Relaxed structures: Cmc21 SrBi2Ta2O9(100) on Fd-3m Si(100)

1 cell of SrBi2Ta2O9(100) on 2 of Si(100), with [010] along [001]; the film is strained by −1.6% and −1.8% in the plane and +1.4% along its normal. The learned potential PET-MAD placed the film on the substrate, for up to three pairs of terminations. DFT then relaxed up to 6 Å on each side of the interface, with the rest of the substrate held and the rest of the film rigid, and the same atoms of each slab alone.

The interface (8 Bi, 4 H, 36 O, 34 Si, 4 Sr and 8 Ta atoms), relaxed in r2SCAN+rVV10:
94
Lattice="3.8403 3.8403 0 -3.8403 3.8403 0 0 0 64" pbc="T T F"
H -1.918 5.5 6.91
H 1.923 5.5 6.91
H -1.926 3.691 8.06
H 1.915 3.691 8.06
Si -1.921 2.223 8.284
Si 1.92 2.223 8.284
Si -0.001 1.895 9.575
Si -0.001 5.736 9.575
Si 0 3.818 10.931
Si 0 7.658 10.931
Si -1.921 3.842 12.287
Si 1.92 3.842 12.287
Si -1.92 1.92 13.642
Si 1.92 1.92 13.642
Si 0 1.92 15
Si 0 5.76 15
Si 0 0 16.358
Si 0 3.84 16.358
Si -1.92 3.84 17.715
Si 1.92 3.84 17.715
Si -1.92 1.92 19.073
Si 1.92 1.92 19.073
Si 0 1.92 20.431
Si 0 5.76 20.431
Si 0 0 21.788
Si 0 3.84 21.788
Si -1.92 3.84 23.146
Si 1.92 3.84 23.146
Si -1.92 1.92 24.504
Si 1.92 1.92 24.504
Si -0.004 1.922 25.844
Si 0.006 5.765 25.882
Si 0.004 0.033 27.224
Si -0.004 3.818 27.217
Si -1.914 3.897 28.59
Si 1.916 3.85 28.57
Si 1.647 5.791 29.863
Si -1.6 5.806 29.953
O 0.036 5.792 30.351
O -1.329 1.859 31.237
Bi 0.636 1.712 32.293
Bi 0.603 4.803 32.922
O 2.202 4.374 34.21
O -1.185 4.654 34.169
O -3.294 4.206 36.075
Ta -1.392 4.498 36.054
Ta 2.455 4.497 36.085
O -1.101 2.562 36.153
O 0.544 4.675 36.445
O 2.273 2.556 36.451
Sr 0.479 2.637 38.197
O -1.526 4.324 38.197
O 2.634 4.615 38.196
Sr 0.472 6.468 38.197
O 0.548 4.672 39.943
O 2.261 2.556 39.955
O -1.093 2.56 40.322
O -3.297 4.183 40.339
Ta -1.389 4.509 40.345
Ta 2.441 4.499 40.342
O 2.238 4.258 42.2
O -1.133 4.694 42.199
Bi 0.471 2.878 43.196
Bi 0.279 6.529 43.214
O 0.406 0.757 44.452
O -1.468 2.73 44.451
O 2.326 2.676 44.495
O 0.452 4.65 44.494
Bi -1.642 4.604 45.734
Bi 2.387 4.798 45.751
O 0.316 2.338 46.749
O 0.792 6.613 46.748
Ta 0.521 2.579 48.606
O 0.828 4.481 48.625
O -1.376 6.103 48.606
Ta 0.531 6.43 48.603
O 0.341 0.636 48.991
O -1.372 2.753 49.003
O 0.714 2.695 50.75
O 0.394 6.244 50.75
Sr -1.448 4.548 50.751
Sr 2.399 4.557 50.751
O 0.407 0.634 52.391
O -1.37 2.695 52.386
Ta 0.503 2.559 52.872
O 0.762 4.479 52.931
O -1.375 6.179 52.945
Ta 0.545 6.444 52.869
O 0.092 2.136 54.667
O -2.866 3.011 54.664
Bi -1.921 4.473 55.997
Bi 2.471 5.026 55.996
O 0.205 0.443 57.08
O -1.185 2.896 57.084

The strained slab of Cmc21 SrBi2Ta2O9(100) alone (8 Bi, 36 O, 4 Sr and 8 Ta atoms), relaxed in r2SCAN+rVV10:
56
Lattice="3.8403 3.8403 0 -3.8403 3.8403 0 0 0 38.4" pbc="T T F"
O -0.436 6.5 6.578
O 0.476 1.744 6.784
Bi 2.516 4.524 6.868
Bi -1.471 4.71 6.877
O 2.339 4.384 8.883
O -1.268 4.709 8.892
Ta -1.389 4.542 10.778
Ta 2.457 4.539 10.772
O -1.145 2.601 10.851
O -3.288 4.295 10.855
O 0.554 4.678 11.145
O 2.315 2.602 11.154
Sr 0.491 2.674 12.891
O -1.514 4.361 12.891
O 2.646 4.652 12.89
Sr 0.484 6.505 12.891
O 2.272 2.593 14.649
O 0.56 4.709 14.637
O -1.081 2.597 15.016
O -3.285 4.219 15.033
Ta -1.378 4.546 15.039
Ta 2.452 4.536 15.036
O 2.25 4.295 16.894
O -1.121 4.731 16.893
Bi 0.482 2.915 17.89
Bi 0.29 6.566 17.908
O 0.418 0.794 19.146
O -1.456 2.767 19.145
O 2.338 2.712 19.189
O 0.464 4.687 19.189
Bi -1.63 4.641 20.428
Bi 2.398 4.835 20.445
O 0.327 2.375 21.443
O 0.803 6.65 21.442
Ta 0.532 2.616 23.3
O 0.84 4.518 23.319
O -1.365 6.14 23.301
Ta 0.543 6.467 23.297
O 0.352 0.673 23.685
O -1.36 2.79 23.697
O 0.725 2.732 25.444
Sr -1.437 4.585 25.445
Sr 2.411 4.594 25.445
O 0.406 6.281 25.444
O 0.418 0.671 27.085
O -1.358 2.731 27.08
Ta 0.514 2.596 27.566
O 0.773 4.516 27.625
O -1.363 6.216 27.639
Ta 0.557 6.481 27.564
O 0.104 2.172 29.361
O -2.855 3.048 29.358
Bi -1.909 4.51 30.691
Bi 2.483 5.063 30.69
O 0.217 0.48 31.774
O -1.173 2.933 31.778
